Relaxed structures from a DFT study of interstitial H near the interface of SiO2 on 4H-SiC(1-100)

They can include metastable forms and reference structures, such as a clean host or a free molecule. Learned potentials proposed many of the starting structures, and made any amorphous part.

A periodic cell (C80H5O69Si112, charge -1), relaxed in r2SCAN:
266
Lattice="12.3112 0 0 0 10.0772 0 -0.1149 0.7693 25.09" pbc="T T T"
Si 7.626 5.169 0.186
Si 4.531 5.28 0.172
C 7.765 7.074 0.203
C 1.492 7.185 0.234
C 4.609 7.194 0.152
H 3.038 10.032 0.172
Si 1.481 5.294 0.31
Si 10.751 5.144 0.351
C 10.746 7.037 0.373
C 6.077 4.579 1.049
Si 6.098 2.694 1.137
Si 3.029 2.784 1.119
C 9.154 4.542 1.126
Si 3.058 7.764 1.129
Si 6.165 7.774 1.055
Si 9.185 2.698 1.226
Si 12.297 2.652 1.159
C 12.303 4.538 1.172
C 3.036 4.678 1.179
Si 9.216 7.76 1.199
Si 12.284 7.762 1.185
C 3.045 9.632 1.196
C 12.236 9.64 1.192
C 6.169 9.658 1.158
C 9.194 9.655 1.178
Si 1.501 0.196 2.043
Si 4.594 0.205 2.024
C 1.532 2.089 2.027
C 4.553 2.104 2.001
Si 7.666 0.191 2.092
Si 10.724 0.188 2.098
C 7.634 2.088 2.066
C 10.744 2.083 2.069
Si 6.11 5.219 2.876
Si 9.179 5.213 2.917
Si 12.282 5.202 2.949
Si 3.045 5.251 2.947
C 3.053 7.14 2.915
C 6.148 7.118 2.851
C 9.206 7.11 2.946
C 12.286 7.103 2.942
Si 1.515 2.708 3.817
Si 4.571 2.711 3.8
Si 7.649 2.707 3.831
Si 10.74 2.704 3.835
C 1.51 4.597 3.837
C 4.584 4.602 3.802
C 7.642 4.595 3.798
C 10.726 4.592 3.812
Si 1.513 7.748 3.827
Si 7.662 7.736 3.815
Si 10.745 7.733 3.839
Si 4.602 7.754 3.786
C 1.5 9.637 3.819
C 4.595 9.642 3.802
C 7.666 9.625 3.845
C 10.734 9.622 3.851
Si 3.048 0.185 4.703
Si 6.122 0.187 4.713
Si 9.2 0.182 4.738
Si 12.279 0.185 4.723
C 3.046 2.082 4.7
C 6.11 2.082 4.691
C 9.197 2.08 4.715
C 12.282 2.082 4.702
Si 1.501 5.226 5.617
Si 4.583 5.227 5.586
Si 7.652 5.225 5.59
Si 10.729 5.224 5.598
C 1.507 7.121 5.605
C 4.593 7.124 5.569
C 7.661 7.118 5.587
C 10.739 7.116 5.607
Si 3.044 2.705 6.481
Si 6.12 2.705 6.468
Si 9.2 2.705 6.497
Si 12.272 2.707 6.48
C 3.045 4.596 6.489
C 6.112 4.593 6.462
C 9.197 4.595 6.478
C 12.262 4.596 6.492
Si 3.054 7.742 6.487
Si 6.127 7.744 6.481
Si 9.199 7.742 6.496
Si 12.273 7.741 6.504
C 3.044 9.632 6.478
C 6.126 9.632 6.481
C 9.205 9.631 6.503
C 12.276 9.629 6.493
C 4.59 2.078 7.341
C 1.491 2.079 7.351
C 7.655 2.08 7.359
C 10.749 2.086 7.383
Si 1.501 10.262 7.376
Si 4.587 10.261 7.365
Si 7.664 10.264 7.382
Si 10.745 10.265 7.398
Si 6.112 5.22 8.244
C 6.133 7.116 8.246
Si 3.045 5.22 8.284
Si 9.19 5.224 8.27
Si 12.248 5.224 8.284
C 3.053 7.117 8.268
C 9.197 7.119 8.266
C 12.262 7.117 8.282
Si 1.48 2.698 9.125
Si 4.603 2.705 9.111
Si 7.654 2.711 9.142
C 1.475 4.587 9.144
C 7.644 4.597 9.097
C 4.591 9.618 9.127
C 7.671 9.631 9.149
Si 10.746 2.711 9.177
C 4.589 4.593 9.161
C 10.714 4.601 9.204
Si 1.501 7.741 9.153
Si 4.613 7.732 9.154
Si 7.663 7.745 9.166
Si 10.716 7.743 9.187
C 1.494 9.628 9.151
C 10.749 9.633 9.172
C 3.041 2.048 9.906
C 6.12 2.073 10.017
C 9.204 2.078 9.996
Si 3.052 10.23 10.011
Si 6.125 10.27 10.017
C -0.021 2.096 10.098
Si -0.032 10.269 10.082
Si 9.21 10.272 10.052
Si 1.462 5.232 10.918
Si 7.609 5.224 10.877
C 1.498 7.124 10.926
C 4.646 7.112 10.933
C 7.666 7.13 10.944
Si 4.647 5.209 10.991
Si 10.677 5.242 11.024
C 10.694 7.139 10.987
Si 3.006 2.7 11.607
C 3.007 4.59 11.743
Si 6.059 2.715 11.813
Si 9.192 2.676 11.775
C 6.177 4.569 11.835
C 9.081 4.554 11.795
Si 3.091 7.698 11.769
Si -0.052 7.759 11.803
C 3.057 9.567 11.79
C 6.126 9.666 11.774
C 9.217 9.672 11.837
Si -0.036 2.75 11.924
C 12.238 4.646 11.921
Si 6.16 7.786 11.851
Si 9.161 7.8 11.884
C -0.029 9.621 11.876
C 1.587 2.054 12.647
C 4.462 2.079 12.569
C 7.651 2.086 12.657
C 10.719 2.072 12.693
Si 1.555 10.228 12.683
Si 4.574 10.28 12.651
Si 7.648 10.309 12.683
Si 10.749 10.287 12.782
O 8.595 5.017 13.092
O 3.235 6.938 13.229
O 12.197 7.106 13.307
Si 2.942 5.346 13.45
O 6.364 7.489 13.482
O 8.98 7.566 13.523
Si 0.035 5.506 13.605
H 10.614 2.472 13.71
Si 7.139 4.245 13.692
O 2.11 2.552 13.93
O 7.993 2.761 13.915
H 5.922 3.4 14.016
Si 3.774 2.808 14.109
H 4.605 9.823 14.057
O 1.512 5.266 14.194
O 1.711 9.726 14.218
O 7.606 9.694 14.197
Si 7.65 8.06 14.348
O 3.933 4.442 14.359
O 10.833 9.833 14.362
O 11.336 5.083 14.794
O 6.971 5.197 15.016
O 4.133 2.077 15.484
O 2.798 7.754 15.735
Si 1.762 9.007 15.658
Si 11.197 9.418 15.885
O 7.66 7.816 15.958
O 0.241 8.519 15.964
Si 11.277 4.679 16.356
Si 6.162 5.197 16.406
O 5.089 6.428 16.399
O 10.991 3.089 16.465
O 9.968 8.69 16.608
O 2.279 10.105 16.749
O 11.534 0.615 16.807
Si 4.012 7.542 16.801
Si 4.187 2.87 16.89
O 5.488 3.798 16.884
O 2.95 3.901 17.1
O 0.394 4.941 17.136
O 10.033 5.431 17.05
O 4.637 9.049 17.072
Si 8.523 8.363 17.247
Si 11.699 2.039 17.467
O 7.289 5.336 17.536
O 0.937 2.444 17.695
Si 3.6 10.175 17.698
Si 1.513 3.955 17.814
O 4.172 1.603 17.921
O 7.786 9.651 17.97
Si 8.775 5.559 18.064
O 3.292 7.114 18.201
O 8.735 7.179 18.375
O 11.052 2.145 18.942
O 8.959 4.384 19.197
O 3.21 9.611 19.176
O 1.786 4.358 19.358
Si 3.353 8.03 19.536
Si 8.029 10.22 19.499
O 9.605 9.82 19.627
O 7.9 1.803 19.786
O 4.827 7.791 20.15
Si 8.582 3.256 20.331
O 11.705 8.17 20.332
O 2.096 7.619 20.447
Si 11.295 2.163 20.541
O 7.028 9.33 20.481
Si 10.687 9.385 20.74
Si 1.206 4.354 20.862
O 0.207 3.093 21.028
O 9.916 2.775 21.124
O 0.394 5.753 21.062
Si 0.625 7.359 21.054
Si 6.122 8.079 21.066
O 11.561 10.721 21.055
O 6.946 6.684 21.236
O 7.791 4.18 21.448
O 2.444 4.161 21.93
O 9.69 8.977 21.939
Si 7.807 5.653 22.161
O 9.249 6.429 22.351
O 5.502 8.344 22.533
O 0.627 7.914 22.56
Si 9.385 7.896 23.066
O 2.94 8.968 23.112
Si 2.743 4.514 23.482
Si 1.409 8.797 23.643
Si 4.478 8.929 23.613
O 4.094 5.425 23.748
O 7.31 5.478 23.709
O 0.773 10.311 23.687
O 4.965 10.498 23.736
O 7.645 0.9 23.857
O 10.494 0.871 23.889
O 1.456 5.426 23.898
O 8.008 8.247 23.901
H 10.694 5.497 24.03
O 10.662 8.129 24.045
Si 11.983 1.039 24.566
Si 6.171 1.119 24.556
Si 9.069 1.206 24.601
O 2.858 3.266 24.557
O 5.959 2.729 24.744
O -0.094 2.659 24.765
O 9.078 2.829 24.812

A periodic cell (C80H5O69Si112, net moment 1 μB), relaxed in r2SCAN:
266
Lattice="12.3112 0 0 0 10.0772 0 -0.1149 0.7693 25.09" pbc="T T T"
C 4.604 7.201 0.146
Si 7.622 5.174 0.182
Si 4.528 5.287 0.168
C 7.76 7.079 0.195
C 1.486 7.19 0.227
H 3.034 10.041 0.167
Si 10.743 5.151 0.343
Si 1.476 5.299 0.305
C 10.74 7.043 0.365
C 6.073 4.586 1.048
Si 6.161 7.782 1.045
Si 6.094 2.702 1.134
Si 3.025 2.792 1.12
C 9.149 4.55 1.126
Si 3.053 7.772 1.119
Si 9.181 2.706 1.224
Si 12.29 2.659 1.154
C 12.293 4.545 1.165
C 3.032 4.686 1.177
Si 9.211 7.768 1.19
Si 12.277 7.769 1.176
C 3.04 9.641 1.191
C 12.23 9.647 1.188
C 6.165 9.665 1.154
C 9.189 9.663 1.175
Si 1.495 0.204 2.034
Si 4.59 0.214 2.017
C 1.524 2.097 2.024
C 4.549 2.112 2.002
Si 7.661 0.2 2.086
Si 10.718 0.196 2.093
C 7.629 2.096 2.067
C 10.738 2.091 2.072
C 6.144 7.128 2.846
Si 6.106 5.228 2.87
Si 9.172 5.223 2.912
Si 12.269 5.211 2.938
Si 3.038 5.261 2.939
C 3.048 7.15 2.909
C 9.2 7.119 2.942
C 12.276 7.112 2.936
Si 1.506 2.718 3.808
Si 4.567 2.722 3.796
Si 7.644 2.717 3.829
Si 10.732 2.714 3.835
C 1.496 4.607 3.819
C 4.58 4.612 3.799
C 7.638 4.605 3.8
C 10.714 4.602 3.817
Si 7.658 7.747 3.807
Si 10.738 7.743 3.833
Si 1.505 7.759 3.813
Si 4.598 7.764 3.775
C 1.494 9.647 3.814
C 7.662 9.635 3.844
C 4.591 9.652 3.799
C 10.727 9.632 3.852
Si 3.042 0.198 4.691
Si 6.119 0.199 4.707
Si 9.194 0.193 4.737
Si 12.273 0.195 4.717
C 3.038 2.092 4.693
C 6.106 2.093 4.694
C 9.19 2.092 4.725
C 12.275 2.093 4.705
Si 1.482 5.238 5.585
Si 4.577 5.24 5.576
Si 7.647 5.237 5.585
Si 10.715 5.236 5.6
C 1.497 7.134 5.594
C 4.589 7.137 5.565
C 7.658 7.129 5.586
C 10.73 7.127 5.608
C 3.018 4.608 6.446
Si 3.032 2.719 6.465
Si 6.116 2.719 6.466
Si 9.193 2.717 6.504
Si 12.266 2.718 6.479
C 6.115 4.606 6.467
C 9.18 4.607 6.503
C 12.252 4.607 6.483
Si 3.045 7.76 6.465
Si 6.124 7.757 6.47
Si 9.192 7.754 6.494
Si 12.268 7.754 6.494
C 3.039 9.647 6.471
C 6.124 9.644 6.481
C 9.199 9.643 6.509
C 12.272 9.642 6.493
C 4.581 2.09 7.332
Si 4.582 10.278 7.349
C 1.489 2.092 7.354
C 7.646 2.097 7.379
C 10.742 2.096 7.394
Si 1.499 10.275 7.369
Si 7.658 10.277 7.385
Si 10.742 10.275 7.395
Si 3.006 5.243 8.216
Si 6.111 5.238 8.24
C 3.045 7.138 8.249
C 6.132 7.13 8.244
Si 9.178 5.238 8.296
Si 12.242 5.234 8.265
C 9.192 7.132 8.276
C 12.26 7.128 8.279
C 4.541 4.596 9.035
Si 1.479 2.712 9.123
Si 4.59 2.718 9.09
C 1.466 4.601 9.131
Si 1.501 7.757 9.143
Si 4.605 7.766 9.122
C 4.594 9.65 9.122
Si 7.65 2.724 9.16
Si 10.746 2.717 9.182
C 7.624 4.612 9.188
C 10.717 4.609 9.203
Si 7.656 7.754 9.166
Si 10.721 7.753 9.183
C 1.496 9.644 9.15
C 7.663 9.646 9.163
C 10.751 9.641 9.175
C 3.046 2.066 9.919
C 6.106 2.128 10.044
C 9.196 2.071 10.018
Si 3.053 10.247 10.007
Si 6.12 10.296 10.027
C -0.019 2.106 10.107
Si -0.028 10.279 10.082
Si 9.213 10.267 10.052
Si 4.419 5.28 10.746
Si 1.451 5.247 10.903
C 1.504 7.137 10.922
C 4.635 7.139 10.9
Si 7.659 5.249 10.978
Si 10.738 5.248 11.006
C 7.666 7.14 10.959
C 10.708 7.142 10.989
Si 3.04 2.712 11.618
C 2.983 4.596 11.727
Si 6.094 2.72 11.848
Si 9.237 2.656 11.783
C 9.201 4.535 11.81
Si 3.09 7.724 11.757
Si -0.038 7.768 11.806
Si 6.156 7.796 11.848
C 3.072 9.592 11.793
C 6.13 9.673 11.786
C 9.233 9.668 11.844
Si -0.013 2.757 11.927
C -0.051 4.652 11.931
Si 9.177 7.801 11.881
C -0.016 9.629 11.878
C 6.488 4.513 12.257
C 4.509 2.11 12.626
H 5.676 5.125 12.641
C 1.612 2.06 12.654
C 7.669 2.062 12.69
C 10.751 2.071 12.717
Si 1.566 10.232 12.69
Si 4.586 10.291 12.671
Si 7.669 10.286 12.687
Si 10.772 10.281 12.793
O 3.285 6.946 13.207
O 9.045 4.798 13.27
O 12.23 7.11 13.31
Si 2.985 5.358 13.43
O 6.361 7.462 13.482
O 8.953 7.499 13.505
Si 0.076 5.513 13.618
H 10.66 2.467 13.737
Si 7.555 4.283 13.776
O 2.102 2.546 13.96
O 7.606 2.658 14.044
Si 3.743 2.801 14.141
H 4.609 9.828 14.073
O 1.568 5.266 14.185
O 1.726 9.709 14.216
O 7.621 9.668 14.199
O 4.015 4.433 14.302
Si 7.65 8.041 14.353
O 10.841 9.811 14.363
O 11.41 5.098 14.83
O 6.971 5.015 15.07
O 4.184 2.1 15.499
O 2.815 7.723 15.725
Si 1.778 8.981 15.654
Si 11.212 9.399 15.889
O 7.675 7.769 15.953
O 0.256 8.499 15.959
Si 11.312 4.67 16.381
O 5.109 6.385 16.367
O 11.023 3.077 16.457
Si 6.167 5.15 16.474
O 9.975 8.668 16.591
O 2.304 10.082 16.734
O 11.546 0.6 16.802
Si 4.028 7.502 16.795
Si 4.194 2.841 16.937
O 5.497 3.768 16.976
O 10.037 5.404 17.042
O 2.957 3.874 17.104
O 4.653 9.008 17.066
O 0.412 4.929 17.181
Si 8.539 8.341 17.25
Si 11.713 2.022 17.473
O 7.309 5.342 17.563
O 0.951 2.421 17.707
Si 3.612 10.127 17.703
Si 1.528 3.931 17.845
O 4.178 1.557 17.934
O 7.792 9.628 17.957
Si 8.804 5.544 18.088
O 3.317 7.06 18.19
O 8.768 7.166 18.38
O 11.054 2.133 18.938
O 8.982 4.362 19.205
O 3.206 9.555 19.166
O 1.816 4.33 19.38
Si 3.359 7.976 19.533
Si 8.035 10.2 19.494
O 9.612 9.797 19.608
O 7.909 1.784 19.779
O 4.834 7.753 20.143
Si 8.591 3.233 20.341
O 11.705 8.14 20.321
O 2.096 7.565 20.431
Si 11.302 2.138 20.541
O 7.028 9.309 20.464
Si 10.691 9.36 20.727
Si 1.211 4.331 20.878
O 0.215 3.066 21.025
O 11.57 10.693 21.038
O 9.923 2.745 21.13
O 0.388 5.725 21.066
Si 0.623 7.331 21.05
Si 6.124 8.061 21.063
O 6.949 6.669 21.236
O 7.801 4.166 21.448
O 2.447 4.143 21.941
O 9.688 8.966 21.924
Si 7.811 5.64 22.163
O 9.251 6.42 22.351
O 0.631 7.909 22.547
O 5.497 8.344 22.522
Si 9.383 7.892 23.059
O 2.936 8.972 23.103
Si 2.745 4.512 23.488
Si 1.404 8.799 23.632
Si 4.474 8.933 23.603
O 4.094 5.425 23.748
O 7.311 5.47 23.71
O 0.764 10.312 23.679
O 4.963 10.5 23.73
O 7.641 0.907 23.853
O 10.488 0.876 23.882
O 1.456 5.425 23.897
O 8.005 8.247 23.892
H 10.682 5.499 24.024
O 10.659 8.133 24.037
Si 6.166 1.126 24.549
Si 11.977 1.044 24.558
Si 9.065 1.214 24.595
O 2.858 3.265 24.564
O 5.955 2.736 24.743
O -0.101 2.664 24.762
O 9.075 2.836 24.811

A periodic cell (C80H5O69Si112, charge +1), relaxed in r2SCAN:
266
Lattice="12.3112 0 0 0 10.0772 0 -0.1149 0.7693 25.09" pbc="T T T"
Si 7.632 5.171 0.189
Si 4.538 5.284 0.174
C 7.769 7.076 0.205
C 1.498 7.188 0.238
C 4.614 7.197 0.155
H 3.043 10.037 0.176
Si 1.488 5.297 0.314
Si 10.758 5.149 0.351
C 10.751 7.041 0.374
Si 6.104 2.699 1.14
Si 3.036 2.789 1.126
C 9.161 4.547 1.134
C 6.084 4.583 1.058
Si 3.064 7.769 1.127
Si 6.171 7.779 1.052
Si 9.193 2.703 1.229
Si 12.303 2.657 1.162
C -0.003 4.542 1.179
C 3.043 4.682 1.188
Si 9.222 7.765 1.197
Si 12.29 7.766 1.182
C 3.051 9.637 1.2
C 12.242 9.645 1.196
C 6.175 9.662 1.162
C 9.2 9.66 1.181
Si 1.506 0.201 2.041
Si 4.601 0.21 2.021
C 1.536 2.094 2.036
C 4.56 2.109 2.011
Si 7.672 0.197 2.089
Si 10.73 0.193 2.096
C 7.641 2.093 2.074
C 10.75 2.088 2.079
Si 6.118 5.225 2.875
Si 9.187 5.219 2.916
Si 12.288 5.208 2.95
Si 3.053 5.258 2.947
C 3.061 7.146 2.921
C 6.155 7.124 2.856
C 12.292 7.109 2.947
C 9.214 7.116 2.951
Si 1.52 2.713 3.817
Si 4.578 2.717 3.8
Si 7.658 2.713 3.831
Si 10.747 2.71 3.838
C 1.517 4.603 3.844
C 4.593 4.608 3.811
C 7.651 4.602 3.808
C 10.731 4.598 3.825
Si 7.67 7.744 3.809
Si 10.753 7.739 3.836
Si 1.519 7.755 3.822
Si 4.61 7.76 3.78
C 1.506 9.642 3.825
C 4.602 9.648 3.808
C 7.674 9.632 3.851
C 10.741 9.628 3.859
Si 3.054 0.191 4.697
Si 6.13 0.195 4.707
Si 9.208 0.189 4.736
Si 12.286 0.191 4.722
C 3.051 2.087 4.707
C 6.118 2.089 4.701
C 9.204 2.088 4.729
C 12.288 2.088 4.716
Si 1.506 5.233 5.611
Si 4.594 5.236 5.582
Si 7.663 5.234 5.586
Si 10.737 5.232 5.601
C 1.515 7.127 5.611
C 4.603 7.132 5.576
C 7.672 7.126 5.593
C 10.748 7.123 5.616
Si 3.045 2.709 6.473
Si 6.128 2.712 6.464
Si 9.209 2.713 6.5
Si 12.28 2.712 6.485
C 3.054 4.601 6.493
C 6.127 4.6 6.475
C 9.2 4.603 6.501
C 12.271 4.602 6.502
Si -0.028 7.749 6.502
Si 3.061 7.751 6.477
Si 6.138 7.755 6.469
Si 9.21 7.752 6.491
C -0.027 9.636 6.503
C 3.051 9.638 6.484
C 6.136 9.641 6.487
C 9.214 9.64 6.513
C 4.594 2.083 7.341
C 1.5 2.085 7.367
C 7.661 2.093 7.377
C 10.753 2.094 7.403
Si 1.509 10.267 7.376
Si 4.592 10.266 7.354
Si 7.673 10.274 7.377
Si 10.755 10.271 7.397
Si 6.131 5.238 8.232
C 6.148 7.127 8.249
Si 3.039 5.233 8.263
Si 9.206 5.238 8.278
Si 12.262 5.232 8.278
C -0.036 7.124 8.294
C 3.064 7.125 8.273
C 9.21 7.13 8.278
Si 1.487 2.701 9.131
Si 4.591 2.699 9.089
Si 7.664 2.717 9.144
C 4.604 4.59 9.143
Si 4.625 7.747 9.133
C 4.601 9.629 9.132
Si 10.758 2.716 9.185
C 1.489 4.593 9.154
C 7.644 4.609 9.151
C 10.729 4.609 9.217
Si 1.514 7.749 9.156
Si 7.677 7.763 9.152
Si 10.735 7.754 9.187
C 1.504 9.634 9.163
C 7.678 9.647 9.159
C 10.761 9.641 9.183
C 3.053 2.05 9.929
C 6.108 2.102 10.012
C 9.201 2.079 10.025
Si 3.06 10.23 10.015
Si 6.129 10.277 10.011
C -0.013 2.101 10.118
Si -0.02 10.273 10.091
Si 9.223 10.272 10.05
Si 1.475 5.238 10.918
Si 4.563 5.237 10.882
Si 7.671 5.286 10.887
C 1.521 7.127 10.941
C 4.669 7.109 10.929
Si 10.738 5.258 11.014
C 10.716 7.149 11.002
C 7.685 7.157 10.951
Si 3.031 2.692 11.626
C 3.039 4.587 11.746
Si 6.045 2.653 11.787
Si 9.226 2.669 11.784
C 9.143 4.551 11.784
Si 3.106 7.702 11.782
Si -0.027 7.766 11.822
Si 6.176 7.813 11.84
C 3.077 9.569 11.804
C 6.134 9.679 11.778
C 9.232 9.69 11.846
Si -0.014 2.753 11.934
C -0.041 4.648 11.939
Si 9.191 7.822 11.888
C -0.015 9.628 11.891
C 6.224 4.569 11.965
C 4.5 2.083 12.632
C 7.622 2.094 12.641
C 1.609 2.051 12.665
C 10.736 2.087 12.727
H 5.679 5.163 12.727
Si 1.568 10.219 12.705
Si 4.585 10.264 12.68
Si 7.662 10.301 12.676
Si 10.771 10.289 12.807
O 8.821 4.897 13.198
O 3.3 6.925 13.233
O 12.24 7.105 13.323
Si 2.984 5.342 13.46
O 6.381 7.47 13.466
O 8.967 7.54 13.513
Si 0.076 5.508 13.63
Si 7.376 4.338 13.693
H 10.667 2.479 13.751
O 2.107 2.536 13.967
O 7.418 2.736 13.959
H 4.627 9.803 14.082
Si 3.745 2.776 14.159
O 1.564 5.248 14.201
O 1.732 9.712 14.231
O 7.609 9.703 14.192
O 4.021 4.41 14.312
Si 7.656 8.074 14.355
O 10.824 9.822 14.373
O 11.381 5.081 14.812
O 6.726 5.07 14.921
O 4.197 2.081 15.512
O 2.796 7.729 15.743
Si 1.763 8.989 15.678
O 7.652 7.793 15.944
Si 11.191 9.403 15.906
O 0.238 8.508 15.962
Si 11.329 4.675 16.383
Si 6.116 5.155 16.44
O 5.082 6.4 16.42
O 11.017 3.087 16.461
O 9.953 8.663 16.597
O 11.522 0.609 16.808
Si 3.994 7.517 16.832
O 2.285 10.089 16.759
Si 4.191 2.832 16.952
O 5.489 3.771 16.978
O 2.956 3.865 17.099
O 0.445 4.931 17.143
O 10.102 5.444 17.079
O 4.629 9.017 17.092
O 7.404 5.28 17.347
Si 8.512 8.346 17.258
Si 11.702 2.029 17.482
O 0.943 2.423 17.707
Si 3.59 10.133 17.737
Si 1.53 3.929 17.847
O 4.168 1.56 17.956
O 7.777 9.635 17.962
Si 8.811 5.534 18.056
O 3.277 7.077 18.218
O 8.697 7.147 18.367
O 11.042 2.143 18.942
O 8.925 4.361 19.181
O 3.187 9.565 19.198
O 1.808 4.334 19.38
Si 8.027 10.2 19.504
Si 3.344 7.986 19.567
O 9.602 9.784 19.61
O 7.902 1.783 19.787
O 4.828 7.756 20.149
Si 8.575 3.237 20.34
O 11.698 8.142 20.34
Si 11.294 2.147 20.547
O 2.09 7.571 20.469
O 7.021 9.309 20.469
Si 10.681 9.363 20.738
Si 1.209 4.332 20.884
O 0.215 3.066 21.026
O 11.553 10.702 21.043
O 9.917 2.77 21.123
O 0.382 5.723 21.074
Si 0.611 7.33 21.073
Si 6.121 8.059 21.071
O 6.948 6.669 21.239
O 7.793 4.171 21.45
O 2.448 4.144 21.945
O 9.679 8.973 21.937
Si 7.81 5.642 22.169
O 9.25 6.423 22.358
O 5.499 8.339 22.531
O 0.621 7.902 22.572
Si 9.382 7.893 23.068
O 2.941 8.963 23.111
Si 2.752 4.508 23.492
Si 1.41 8.795 23.642
Si 4.479 8.931 23.611
O 7.314 5.47 23.718
O 0.776 10.31 23.688
O 4.969 10.497 23.74
O 4.102 5.421 23.757
O 7.651 0.905 23.86
O 10.5 0.876 23.89
O 1.465 5.422 23.908
O 8.005 8.247 23.904
H 10.701 5.494 24.034
O 10.659 8.132 24.047
Si 11.989 1.043 24.564
Si 6.175 1.123 24.554
Si 9.075 1.212 24.599
O 2.866 3.263 24.572
O -0.088 2.662 24.772
O 5.963 2.733 24.752
O 9.085 2.834 24.818
